Relaxed surfaces of Hf5B8Sn2 (P-6m2)

Miller indices refer to the conventional cell with roughly a = 3.2 Å, c = 65.1 Å. A slab's termination, or an adsorbate's site, needn't be the most stable one. Unless it was free, the lattice is the bulk crystal's, which may come from another functional.

A (10-14) slab (96 B, 60 Hf and 24 Sn atoms), relaxed in r2SCAN with the first 90 atoms held:
180
Lattice="3.1617 0 0 0 66.2664 0 0 0 28.7922" pbc="T T F"
Hf 0 48.572 11.713
B 1.581 43.29 11.753
B 1.581 11.303 11.946
Hf 0 16.589 11.906
B 1.581 21.885 11.868
Hf 1.581 1.159 12.096
B 0 39.705 12.078
B 0 62.141 12.136
Sn 0 29.169 12.163
B 1.581 46.713 12.327
Hf 0 51.947 12.279
B 1.581 14.726 12.519
Hf 0 20.014 12.48
B 1.581 58.562 12.462
Hf 1.581 4.532 12.662
Sn 0 32.271 12.683
Hf 1.581 37.91 12.703
B 0 43.136 12.653
B 0 65.565 12.71
B 0 11.148 12.845
B 1.581 50.136 12.901
Hf 0 23.378 13.044
B 1.581 61.989 13.036
B 1.581 18.149 13.093
Hf 0 56.757 13.085
Sn 0 35.301 13.191
B 0 46.561 13.227
B 0 2.721 13.284
Hf 1.581 41.274 13.267
B 0 14.576 13.42
Hf 1.581 9.341 13.468
Sn 1.581 54.2 13.582
B 1.581 65.415 13.61
B 1.581 21.57 13.666
Hf 0 60.13 13.65
Hf 1.581 44.7 13.841
B 0 49.989 13.802
B 0 39.417 13.881
Sn 0 6.787 13.965
Hf 1.581 12.716 14.033
B 0 18.002 13.994
B 1.581 2.575 14.185
Hf 0 63.551 14.223
B 1.581 58.265 14.263
Sn 1.581 25.686 14.356
Hf 1.581 48.12 14.414
B 0 42.837 14.454
B 0 10.85 14.646
Hf 1.581 16.136 14.606
B 0 21.433 14.569
Hf 0 0.706 14.797
B 1.581 39.252 14.779
B 1.581 61.688 14.837
Sn 1.581 28.716 14.864
B 0 46.261 15.028
Hf 1.581 51.494 14.979
B 0 14.273 15.22
Hf 1.581 19.562 15.18
B 0 58.11 15.162
Hf 0 4.079 15.362
Sn 1.581 31.818 15.384
Hf 0 37.458 15.403
B 1.581 42.683 15.353
B 1.581 65.112 15.411
B 1.581 10.696 15.546
B 0 49.684 15.601
Hf 1.581 22.926 15.744
B 0 61.537 15.737
B 0 17.697 15.793
Hf 1.581 56.304 15.785
Sn 1.581 34.848 15.891
B 1.581 46.109 15.928
B 1.581 2.269 15.984
Hf 0 40.822 15.967
B 1.581 14.124 16.12
Hf 0 8.889 16.168
Sn 0 53.747 16.282
B 0 64.962 16.311
B 0 21.117 16.367
Hf 1.581 59.677 16.351
Hf 0 44.247 16.541
B 1.581 49.537 16.502
B 1.581 38.964 16.581
Sn 1.581 6.335 16.665
Hf 0 12.263 16.734
B 1.581 17.549 16.694
B 0 2.123 16.885
Hf 1.581 63.099 16.924
B 0 57.813 16.964
Sn 0 25.234 17.056
B 1.581 50.901 7.833
B 0 3.509 8.223
B 0 50.843 8.348
Hf 0 61.024 8.359
B 1.581 22.368 8.605
Hf 1.581 45.495 8.562
B 1.581 3.438 8.732
Hf 1.581 13.611 8.74
Hf 0 64.389 8.927
B 1.581 59.328 8.952
B 0 22.303 9.116
B 0 43.836 9.149
Hf 1.581 48.967 9.067
B 0 11.913 9.332
Hf 1.581 16.978 9.304
Hf 0 1.564 9.448
B 1.581 62.589 9.466
B 0 47.11 9.642
Hf 1.581 52.366 9.579
B 0 59.041 9.681
B 0 15.176 9.847
Hf 1.581 20.425 9.832
B 1.581 43.544 9.898
Hf 0 4.961 9.97
B 1.581 65.97 10.01
B 1.581 11.626 10.059
B 0 50.577 10.192
B 0 62.426 10.347
B 0 18.564 10.386
Hf 1.581 23.831 10.352
Hf 1.581 57.314 10.374
B 1.581 46.963 10.525
Sn 0 54.758 10.467
B 1.581 3.161 10.577
Hf 0 41.717 10.62
B 1.581 15.014 10.729
Hf 0 9.898 10.752
Sn 1.581 7.348 10.857
B 0 65.835 10.899
B 0 22.021 10.967
Hf 1.581 60.61 11.002
B 1.581 50.425 11.089
Hf 0 45.15 11.194
B 1.581 18.428 11.279
B 1.581 39.962 11.277
Hf 0 13.196 11.384
Sn 0 26.191 11.354
B 0 3.013 11.473
Hf 1.581 63.992 11.537
B 0 58.734 11.574
Hf 0 47.712 17.048
B 1.581 42.378 17.203
Hf 0 15.719 17.308
B 1.581 20.995 17.252
Hf 1.581 0.293 17.43
B 1.581 10.369 17.393
B 0 38.818 17.488
Hf 0 51.091 17.633
B 0 61.203 17.609
Hf 0 19.156 17.82
B 1.581 45.85 17.796
B 1.581 57.531 17.787
Sn 0 28.179 17.894
Hf 1.581 3.676 18.014
B 1.581 13.803 17.987
B 0 42.131 17.987
Hf 1.581 36.995 18.077
B 1.581 61.141 18.14
B 0 10.09 18.191
B 0 64.723 18.178
B 0 45.757 18.302
Hf 0 22.496 18.393
B 0 13.746 18.515
Sn 0 31.429 18.488
Hf 0 55.934 18.471
B 1.581 17.325 18.566
Hf 1.581 40.419 18.633
B 1.581 64.606 18.687
Sn 0 34.457 18.81
Hf 1.581 8.487 18.867
B 0 17.21 19.077
Sn 1.581 53.3 19.116
B 0 38.563 19.306
Sn 0 5.866 19.511
Sn 1.581 24.569 19.88
B 1.581 38.272 20.073
Sn 1.581 27.452 20.595
Hf 0 36.762 20.873
Sn 1.581 31.264 21.294
Sn 1.581 34.244 21.594

A (10-15) slab (96 B, 60 Hf and 24 Sn atoms), relaxed in r2SCAN with the first 104 atoms held:
180
Lattice="3.1617 0 0 1.5808 66.7736 0 0 0 29.6244" pbc="T T F"
Hf 1.581 42.869 11.722
B 1.581 51.739 11.715
B 3.162 12.415 11.87
B 3.162 48.154 11.896
Hf 1.581 17.698 12.044
B 1.581 0.389 12.148
B 3.162 22.991 12.22
Sn 1.581 27.25 12.18
Hf 3.162 58.346 12.166
Hf 3.162 5.62 12.312
B 3.162 40.989 12.26
B 1.581 63.577 12.33
Hf 1.581 46.269 12.434
B 3.162 15.812 12.581
B 3.162 51.556 12.609
Sn 1.581 55.772 12.56
B 1.581 12.224 12.762
Hf 1.581 21.097 12.756
Sn 1.581 30.257 12.81
B 1.581 3.786 12.86
Hf 3.162 61.694 12.868
B 3.162 0.203 13.042
B 3.162 44.383 12.972
Hf 1.581 49.663 13.145
B 1.581 40.788 13.151
Hf 3.162 10.393 13.311
B 3.162 19.209 13.293
B 1.581 59.806 13.405
B 1.581 15.626 13.475
Hf 1.581 24.436 13.455
Sn 1.581 33.335 13.455
Hf 3.162 65.089 13.579
Sn 1.581 7.821 13.705
Hf 3.162 38.97 13.702
B 3.162 47.781 13.683
B 3.162 3.604 13.754
Hf 1.581 53.012 13.847
B 1.581 44.193 13.864
Hf 3.162 13.742 14.013
B 3.162 22.603 14.004
Sn 1.581 36.342 14.085
B 1.581 63.203 14.116
B 1.581 19.025 14.187
Hf 1.581 1.711 14.29
B 3.162 59.614 14.297
Hf 3.162 42.308 14.402
B 3.162 51.178 14.395
B 1.581 11.853 14.55
B 1.581 47.592 14.576
Hf 3.162 17.136 14.724
Hf 1.581 57.785 14.846
B 1.581 66.601 14.828
B 1.581 22.43 14.9
Sn 3.162 26.689 14.86
B 1.581 40.428 14.94
Hf 1.581 5.059 14.991
B 3.162 63.016 15.01
Hf 3.162 45.708 15.114
Sn 3.162 55.21 15.24
B 1.581 15.25 15.261
B 1.581 50.994 15.289
B 3.162 11.662 15.442
Hf 3.162 20.536 15.436
B 3.162 3.225 15.54
Sn 3.162 29.696 15.49
Hf 1.581 61.132 15.548
B 1.581 43.822 15.651
B 3.162 66.415 15.722
B 3.162 40.227 15.831
Hf 3.162 49.102 15.825
Hf 1.581 9.832 15.991
B 1.581 18.648 15.973
Hf 3.162 23.874 16.135
Sn 3.162 32.774 16.135
B 3.162 59.245 16.085
B 3.162 15.065 16.155
Hf 1.581 64.528 16.259
B 1.581 3.042 16.434
Sn 3.162 7.259 16.385
Hf 1.581 38.408 16.382
B 1.581 47.219 16.363
B 3.162 43.631 16.544
Hf 3.162 52.451 16.526
Hf 1.581 13.181 16.693
B 1.581 22.042 16.684
Sn 3.162 35.781 16.765
B 3.162 62.642 16.796
B 3.162 18.464 16.867
Hf 3.162 1.15 16.97
B 1.581 59.053 16.977
Hf 1.581 41.746 17.082
B 1.581 50.616 17.075
B 3.162 11.292 17.23
B 3.162 47.031 17.256
Hf 1.581 16.575 17.404
Sn 1.581 26.127 17.54
Hf 3.162 57.224 17.526
B 3.162 66.04 17.508
B 3.162 21.869 17.58
B 3.162 39.866 17.62
Hf 3.162 4.497 17.671
B 1.581 62.454 17.689
Hf 1.581 45.146 17.794
Sn 1.581 54.649 17.919
B 1.581 4.747 7.834
B 3.162 4.668 8.345
Hf 3.162 66.098 8.339
Hf 3.162 14.849 8.761
B 1.581 64.417 8.857
Hf 1.581 2.765 8.992
B 3.162 23.645 8.996
B 1.581 13.128 9.283
B 3.162 52.211 9.382
B 3.162 0.89 9.486
Hf 3.162 18.195 9.46
B 1.581 23.546 9.496
Hf 1.581 6.14 9.637
B 3.162 64.096 9.594
B 1.581 16.37 9.928
Hf 3.162 46.747 9.854
B 1.581 52.116 9.888
B 3.162 12.812 9.999
Hf 3.162 21.632 10.126
B 3.162 4.325 10.178
Hf 1.581 62.245 10.231
B 1.581 0.707 10.361
B 1.581 45.049 10.355
Hf 3.162 50.204 10.517
Sn 3.162 8.499 10.616
Hf 1.581 11.057 10.621
B 1.581 19.74 10.604
B 3.162 16.173 10.804
Hf 3.162 25.014 10.812
B 3.162 60.462 10.787
B 1.581 48.318 11.007
Hf 1.581 65.644 10.954
B 1.581 4.138 11.066
B 3.162 44.721 11.098
Hf 3.162 53.573 11.203
B 1.581 23.172 11.331
Hf 1.581 14.328 11.385
B 3.162 63.746 11.44
B 3.162 19.566 11.49
B 1.581 60.124 11.51
Hf 3.162 2.252 11.626
B 1.581 10.975 18.042
B 3.162 14.654 18.012
B 3.162 50.456 17.965
Hf 1.581 20.015 18.058
B 1.581 65.91 18.07
Hf 3.162 60.624 18.192
Sn 1.581 29.057 18.446
B 3.162 43.253 18.381
Hf 1.581 48.594 18.441
B 1.581 14.571 18.541
B 1.581 39.683 18.521
Hf 3.162 9.35 18.66
B 3.162 18.147 18.723
Hf 1.581 23.336 18.764
B 1.581 58.718 18.846
Hf 3.162 37.836 19.033
B 3.162 46.701 19.111
Sn 1.581 6.682 19.198
B 1.581 18.01 19.227
Sn 1.581 32.258 19.175
B 1.581 42.974 19.156
Hf 1.581 51.937 19.166
B 1.581 46.586 19.612
B 3.162 58.35 19.599
Sn 1.581 35.267 19.658
Hf 3.162 41.234 19.73
Hf 1.581 56.724 20.214
Sn 3.162 25.362 20.33
B 1.581 39.352 20.326
Sn 3.162 54.068 20.742
Sn 3.162 28.236 21.115
B 3.162 39.026 21.081
Hf 1.581 37.483 21.813
Sn 3.162 31.96 21.965
Sn 3.162 34.93 22.425

A (10-13) slab (96 B, 60 Hf and 24 Sn atoms), relaxed in r2SCAN with the first 75 atoms held:
180
Lattice="3.1617 0 0 1.5808 65.8692 0 0 0 27.5458" pbc="T T F"
B 3.162 4.26 11.514
Sn 3.162 33.527 11.513
Sn 1.581 55.475 11.511
B 1.581 12.547 11.635
Hf 1.581 42.547 11.726
Hf 3.162 21.273 11.812
Hf 3.162 64.845 11.769
Sn 3.162 36.576 11.896
B 3.162 51.277 11.904
B 1.581 59.565 12.026
B 1.581 15.991 12.068
Hf 1.581 2.418 12.202
Hf 3.162 24.657 12.237
Hf 1.581 45.994 12.16
B 3.162 40.717 12.416
B 3.162 12.43 12.54
B 1.581 19.435 12.501
B 1.581 63.008 12.458
Hf 1.581 5.811 12.628
Hf 1.581 49.434 12.592
B 3.162 44.158 12.849
B 3.162 0.584 12.891
B 1.581 22.876 12.933
B 3.162 59.446 12.93
B 3.162 15.878 12.974
Hf 1.581 52.829 13.019
Hf 1.581 10.65 13.237
B 3.162 4.028 13.324
B 1.581 40.589 13.32
B 3.162 47.602 13.282
B 3.162 19.325 13.407
B 3.162 62.894 13.364
Sn 1.581 27.017 13.454
Hf 1.581 57.668 13.627
Hf 1.581 14.045 13.663
B 3.162 51.046 13.714
B 1.581 0.471 13.797
Sn 3.162 8.118 13.838
B 3.162 22.776 13.841
Sn 1.581 30.065 13.837
B 1.581 44.041 13.754
Hf 3.162 38.822 14.018
Hf 1.581 17.485 14.096
Hf 1.581 61.061 14.053
B 1.581 3.919 14.23
Sn 1.581 33.186 14.229
B 1.581 47.487 14.187
Sn 3.162 55.133 14.228
B 3.162 12.206 14.352
Hf 3.162 42.206 14.443
Hf 1.581 20.932 14.529
Hf 1.581 64.503 14.486
Sn 1.581 36.234 14.612
B 1.581 50.936 14.62
B 3.162 59.224 14.742
B 3.162 15.649 14.785
Hf 3.162 2.076 14.919
Hf 3.162 45.652 14.876
Hf 1.581 24.316 14.954
B 1.581 40.376 15.133
B 3.162 19.093 15.218
B 3.162 62.667 15.175
Hf 3.162 5.47 15.345
B 1.581 12.088 15.257
Hf 3.162 49.093 15.309
B 1.581 0.243 15.608
B 1.581 43.817 15.565
B 1.581 59.105 15.647
B 1.581 15.537 15.691
B 3.162 22.534 15.65
Hf 3.162 52.488 15.735
B 1.581 3.686 16.041
Hf 3.162 10.308 15.953
B 3.162 40.248 16.037
B 1.581 47.261 15.998
B 1.581 23.436 7.825
B 3.162 4.578 8.213
B 3.162 23.401 8.345
B 3.162 51.659 8.63
B 1.581 4.541 8.737
Hf 1.581 18.102 8.784
Hf 1.581 21.561 9.141
B 1.581 51.61 9.145
Hf 1.581 65.111 9.149
B 3.162 12.828 9.265
B 3.162 16.479 9.444
Hf 3.162 2.713 9.537
Hf 1.581 24.972 9.514
Hf 3.162 46.243 9.544
B 3.162 59.808 9.658
B 1.581 12.755 9.769
B 3.162 19.736 9.805
B 3.162 63.476 9.801
Hf 3.162 6.1 9.9
Hf 3.162 49.756 9.927
B 1.581 40.941 10.047
B 1.581 0.882 10.179
B 1.581 16.257 10.233
B 3.162 23.211 10.209
B 1.581 44.61 10.203
B 1.581 59.742 10.158
Hf 3.162 53.167 10.336
Sn 3.162 27.36 10.436
B 3.162 40.882 10.548
B 1.581 4.357 10.603
Hf 3.162 10.96 10.561
B 1.581 47.907 10.562
B 1.581 63.256 10.6
B 1.581 19.63 10.693
Sn 1.581 8.468 10.757
Hf 3.162 14.442 10.925
B 3.162 44.39 11.002
B 1.581 51.388 10.997
Hf 3.162 57.948 10.97
B 3.162 0.773 11.071
B 1.581 23.096 11.105
Sn 3.162 30.318 11.173
Hf 3.162 61.447 11.307
Hf 3.162 17.847 11.437
Hf 1.581 39.084 11.362
B 3.162 47.794 11.454
B 1.581 18.971 16.125
B 1.581 62.535 16.066
Hf 3.162 13.666 16.331
Sn 3.162 26.633 16.29
B 1.581 50.733 16.441
Hf 3.162 57.334 16.359
B 3.162 0.115 16.514
B 1.581 22.435 16.537
B 3.162 43.689 16.454
Sn 1.581 7.776 16.648
Hf 1.581 38.483 16.745
Hf 3.162 60.683 16.722
Hf 3.162 17.092 16.844
B 3.162 3.589 16.942
B 3.162 47.136 16.904
Sn 3.162 29.586 16.983
Sn 1.581 54.797 17.05
B 1.581 11.866 17.072
Hf 1.581 41.846 17.101
Hf 3.162 20.621 17.183
Hf 3.162 64.106 17.235
B 3.162 50.615 17.337
Sn 3.162 32.929 17.425
B 1.581 15.267 17.542
Sn 3.162 35.95 17.545
B 1.581 58.889 17.468
Hf 1.581 1.772 17.565
Hf 3.162 23.95 17.643
Hf 1.581 45.262 17.622
B 3.162 40.066 17.847
B 1.581 62.284 17.927
Hf 1.581 5.164 18.023
B 3.162 11.756 17.965
B 1.581 18.779 18
Hf 1.581 48.797 17.955
B 3.162 15.054 18.323
B 3.162 43.443 18.311
Hf 1.581 52.187 18.423
B 3.162 58.779 18.362
B 1.581 65.796 18.388
B 3.162 18.719 18.507
Hf 1.581 9.985 18.658
B 1.581 39.955 18.727
B 3.162 62.072 18.71
B 3.162 46.949 18.776
B 3.162 65.739 18.895
Hf 1.581 13.389 18.98
Sn 1.581 26.036 19.116
B 1.581 43.226 19.095
Hf 1.581 57.011 19.062
B 1.581 46.893 19.283
Hf 1.581 60.414 19.375
Sn 3.162 7.426 19.472
Hf 3.162 38.268 19.509
Sn 1.581 28.948 19.712
Hf 3.162 41.579 19.768
Sn 3.162 54.451 19.876
Sn 1.581 32.893 20.231
Sn 1.581 35.869 20.412

A (10-13) slab (96 B, 60 Hf and 24 Sn atoms), relaxed in r2SCAN with the first 75 atoms held:
180
Lattice="3.1617 0 0 1.5808 65.8692 0 0 0 27.5458" pbc="T T F"
B 3.162 4.26 11.514
Sn 3.162 33.527 11.513
Sn 1.581 55.475 11.511
B 1.581 12.547 11.635
Hf 1.581 42.547 11.726
Hf 3.162 21.273 11.812
Hf 3.162 64.845 11.769
Sn 3.162 36.576 11.896
B 3.162 51.277 11.904
B 1.581 59.565 12.026
B 1.581 15.991 12.068
Hf 1.581 2.418 12.202
Hf 3.162 24.657 12.237
Hf 1.581 45.994 12.16
B 3.162 40.717 12.416
B 3.162 12.43 12.54
B 1.581 19.435 12.501
B 1.581 63.008 12.458
Hf 1.581 5.811 12.628
Hf 1.581 49.434 12.592
B 3.162 44.158 12.849
B 3.162 0.584 12.891
B 1.581 22.876 12.933
B 3.162 59.446 12.93
B 3.162 15.878 12.974
Hf 1.581 52.829 13.019
Hf 1.581 10.65 13.237
B 3.162 4.028 13.324
B 1.581 40.589 13.32
B 3.162 47.602 13.282
B 3.162 19.325 13.407
B 3.162 62.894 13.364
Sn 1.581 27.017 13.454
Hf 1.581 57.668 13.627
Hf 1.581 14.045 13.663
B 3.162 51.046 13.714
B 1.581 0.471 13.797
Sn 3.162 8.118 13.838
B 3.162 22.776 13.841
Sn 1.581 30.065 13.837
B 1.581 44.041 13.754
Hf 3.162 38.822 14.018
Hf 1.581 17.485 14.096
Hf 1.581 61.061 14.053
B 1.581 3.919 14.23
Sn 1.581 33.186 14.229
B 1.581 47.487 14.187
Sn 3.162 55.133 14.228
B 3.162 12.206 14.352
Hf 3.162 42.206 14.443
Hf 1.581 20.932 14.529
Hf 1.581 64.503 14.486
Sn 1.581 36.234 14.612
B 1.581 50.936 14.62
B 3.162 59.224 14.742
B 3.162 15.649 14.785
Hf 3.162 2.076 14.919
Hf 3.162 45.652 14.876
Hf 1.581 24.316 14.954
B 1.581 40.376 15.133
B 3.162 19.093 15.218
B 3.162 62.667 15.175
Hf 3.162 5.47 15.345
B 1.581 12.088 15.257
Hf 3.162 49.093 15.309
B 1.581 0.243 15.608
B 1.581 43.817 15.565
B 1.581 59.105 15.647
B 1.581 15.537 15.691
B 3.162 22.534 15.65
Hf 3.162 52.488 15.735
B 1.581 3.686 16.041
Hf 3.162 10.308 15.953
B 3.162 40.248 16.037
B 1.581 47.261 15.998
B 1.581 23.449 7.833
B 3.162 4.615 8.238
Hf 1.581 14.721 8.339
B 3.162 23.405 8.346
B 3.162 51.668 8.639
Hf 1.581 61.707 8.736
B 1.581 4.565 8.751
Hf 1.581 18.105 8.769
B 3.162 13.05 8.999
Hf 1.581 21.56 9.144
Hf 3.162 42.848 9.104
B 1.581 51.612 9.146
Hf 1.581 65.119 9.155
B 3.162 16.329 9.384
B 3.162 60.031 9.396
Hf 3.162 2.721 9.542
Hf 1.581 24.98 9.519
Hf 3.162 46.269 9.541
B 1.581 12.792 9.737
B 3.162 19.729 9.786
B 1.581 41.162 9.758
B 3.162 63.337 9.765
Hf 3.162 6.135 9.924
Hf 3.162 49.754 9.93
B 1.581 44.487 10.144
B 1.581 59.769 10.135
B 1.581 0.883 10.169
B 3.162 23.204 10.21
B 1.581 16.203 10.27
Hf 3.162 53.173 10.34
Sn 3.162 27.364 10.435
Hf 3.162 11.095 10.499
B 3.162 40.9 10.501
B 1.581 4.361 10.606
B 1.581 47.906 10.556
Sn 1.581 8.554 10.717
B 1.581 19.632 10.682
B 1.581 63.212 10.655
Hf 3.162 58.066 10.925
Hf 3.162 14.414 10.997
B 3.162 44.354 11.035
B 1.581 51.383 10.999
B 3.162 0.784 11.066
B 1.581 23.096 11.105
Sn 3.162 30.309 11.167
Hf 1.581 39.202 11.321
Hf 3.162 17.817 11.394
Hf 3.162 61.419 11.386
B 3.162 47.805 11.452
B 1.581 19.005 16.122
B 1.581 62.534 16.079
Sn 3.162 26.636 16.281
Hf 3.162 57.29 16.28
Hf 3.162 13.638 16.394
B 1.581 50.731 16.44
B 3.162 0.149 16.511
B 1.581 22.448 16.538
B 3.162 43.688 16.467
Sn 1.581 7.783 16.659
Hf 1.581 38.432 16.688
Hf 3.162 17.177 16.81
Hf 3.162 60.643 16.784
B 3.162 3.599 16.941
Sn 3.162 29.614 16.937
B 3.162 47.169 16.902
B 1.581 11.82 17.131
Sn 1.581 54.785 17.055
Hf 3.162 20.635 17.185
Hf 1.581 41.809 17.168
Hf 3.162 64.189 17.204
B 3.162 50.624 17.334
Sn 3.162 32.87 17.357
Sn 3.162 35.915 17.526
B 1.581 58.806 17.486
Hf 1.581 1.783 17.567
B 1.581 15.276 17.562
Hf 3.162 23.96 17.642
Hf 1.581 45.343 17.592
B 3.162 11.574 17.937
B 3.162 39.99 17.854
Hf 1.581 5.168 18.027
B 1.581 18.833 18.001
Hf 1.581 48.807 17.956
B 1.581 62.283 17.952
B 3.162 15.24 18.086
B 3.162 43.442 18.343
B 3.162 58.551 18.286
Hf 1.581 52.182 18.431
B 1.581 65.849 18.39
B 3.162 18.738 18.516
B 3.162 62.248 18.475
Hf 1.581 10.013 18.696
B 1.581 39.763 18.651
B 3.162 47.002 18.779
B 1.581 43.405 18.865
B 3.162 65.758 18.905
Sn 1.581 26.069 19.099
Hf 1.581 57.009 19.057
B 1.581 46.913 19.294
Sn 3.162 7.411 19.482
Hf 3.162 38.274 19.488
Sn 1.581 28.997 19.668
Sn 3.162 54.419 19.887
Sn 1.581 32.81 20.159
Sn 1.581 35.798 20.322

A (10-16) slab (96 B, 60 Hf and 24 Sn atoms), relaxed in r2SCAN with the first 103 atoms held:
180
Lattice="3.1617 0 0 0 67.3882 0 0 0 29.4583" pbc="T T F"
B 1.581 47.195 11.721
B 1.581 2.607 11.806
B 1.581 40.022 11.8
Sn 0 6.822 11.924
Sn 0 29.276 11.922
B 0 59.219 11.92
B 1.581 62.812 11.882
B 0 14.631 12.005
B 1.581 18.218 11.965
Hf 0 45.291 12.183
Hf 0 0.694 12.266
Hf 0 23.434 12.336
Hf 1.581 57.369 12.396
Hf 1.581 12.727 12.467
B 1.581 43.385 12.645
B 1.581 50.566 12.568
Sn 0 32.327 12.689
B 0 39.786 12.682
Sn 0 54.781 12.687
B 1.581 66.179 12.729
B 1.581 21.581 12.811
B 0 62.589 12.767
B 0 10.818 12.929
B 0 17.999 12.851
Hf 0 48.654 13.029
Hf 0 4.011 13.1
Hf 1.581 37.947 13.16
Hf 1.581 60.686 13.23
Hf 1.581 16.09 13.313
Sn 0 35.306 13.438
B 0 43.159 13.53
B 1.581 46.752 13.492
B 1.581 2.157 13.575
B 0 65.957 13.614
B 0 21.373 13.7
B 0 58.779 13.692
B 1.581 10.592 13.813
B 0 14.184 13.775
Sn 1.581 25.629 13.828
Hf 0 51.972 13.863
Hf 1.581 41.254 13.992
Hf 1.581 64.051 14.076
Hf 1.581 19.459 14.16
Hf 0 8.741 14.289
B 1.581 50.118 14.338
B 0 46.528 14.376
B 0 1.939 14.461
B 0 39.354 14.455
B 0 62.144 14.538
Sn 1.581 6.155 14.58
B 0 17.55 14.621
Sn 1.581 28.609 14.577
B 1.581 58.551 14.575
B 1.581 13.963 14.66
Hf 1.581 44.623 14.839
Hf 1.581 0.027 14.921
Hf 1.581 22.766 14.991
Hf 0 12.059 15.123
Hf 0 56.702 15.052
B 0 49.899 15.224
Sn 1.581 31.659 15.344
B 1.581 39.118 15.337
B 0 42.718 15.301
Sn 1.581 54.113 15.342
B 1.581 61.922 15.423
B 0 65.512 15.384
B 1.581 17.331 15.507
B 0 20.914 15.466
B 1.581 10.15 15.584
Hf 1.581 47.986 15.684
Hf 1.581 3.344 15.755
Hf 0 37.279 15.816
Hf 0 60.019 15.885
Hf 0 15.422 15.968
Sn 1.581 34.639 16.093
B 0 46.084 16.147
B 0 1.489 16.23
B 1.581 42.492 16.185
B 1.581 58.111 16.347
B 1.581 65.29 16.269
B 1.581 13.516 16.43
B 1.581 20.705 16.355
B 0 9.924 16.468
Sn 0 24.962 16.484
Hf 1.581 51.305 16.518
Hf 0 40.587 16.647
Hf 0 63.383 16.731
Hf 0 18.791 16.815
Hf 1.581 8.073 16.944
B 1.581 45.86 17.032
B 0 49.45 16.993
B 1.581 1.272 17.117
B 1.581 38.687 17.111
Sn 0 5.487 17.235
Sn 0 27.941 17.233
B 0 57.884 17.231
B 1.581 61.477 17.193
B 0 13.295 17.316
B 1.581 16.883 17.276
Hf 0 43.956 17.494
Hf 0 22.099 17.646
Hf 0 66.748 17.577
Hf 1.581 56.034 17.707
B 1.581 22.73 7.821
B 0 22.627 8.311
B 1.581 3.364 8.612
Hf 1.581 20.651 8.886
B 0 3.252 9.094
B 0 18.924 9.43
B 1.581 51.333 9.37
Hf 1.581 1.252 9.643
Hf 1.581 24.063 9.675
B 0 51.221 9.856
B 0 22.212 10.148
B 1.581 18.602 10.153
B 0 66.892 10.168
Hf 1.581 49.229 10.407
Hf 1.581 4.672 10.485
B 1.581 11.349 10.603
Hf 0 16.712 10.696
B 0 2.806 10.911
Sn 0 26.335 10.908
B 0 47.489 10.949
B 1.581 66.564 10.896
B 1.581 22.002 11.029
B 0 11.213 11.093
B 1.581 14.959 11.22
Hf 1.581 52.633 11.246
B 1.581 59.373 11.373
Hf 0 64.653 11.445
Hf 0 20.122 11.549
Hf 1.581 9.344 11.683
B 0 50.769 11.675
Hf 1.581 11.368 17.732
B 1.581 49.226 17.88
B 0 38.443 17.971
B 1.581 42.084 17.971
B 0 16.548 18.059
Sn 0 53.426 18.109
B 0 61.265 18.077
B 1.581 64.874 18.126
B 0 9.495 18.249
Sn 0 31.023 18.313
Hf 0 47.281 18.299
Hf 0 2.716 18.369
Hf 1.581 36.622 18.486
Hf 1.581 59.33 18.495
Hf 1.581 14.772 18.587
B 0 41.851 18.843
Sn 0 33.997 18.942
B 1.581 45.441 18.883
B 0 64.51 18.854
B 0 57.456 19.014
B 1.581 9.27 19.129
B 0 12.873 19.141
Hf 0 50.65 19.146
Sn 1.581 24.145 19.221
Hf 1.581 39.924 19.248
Hf 1.581 62.72 19.357
Hf 0 7.413 19.56
B 0 45.085 19.612
B 0 38.065 19.769
B 1.581 12.538 19.868
Sn 1.581 27.1 19.901
B 1.581 57.234 19.891
B 0 60.831 19.907
Sn 1.581 4.793 20.04
Hf 1.581 43.304 20.124
Hf 0 10.807 20.32
Hf 0 55.389 20.351
B 1.581 37.846 20.633
B 1.581 60.495 20.632
B 0 41.419 20.671
Sn 1.581 52.736 20.86
Sn 1.581 30.563 21.055
Hf 0 58.765 21.085
Hf 0 36.061 21.177
B 1.581 41.072 21.391
Sn 1.581 33.527 21.744
Hf 0 39.353 21.854
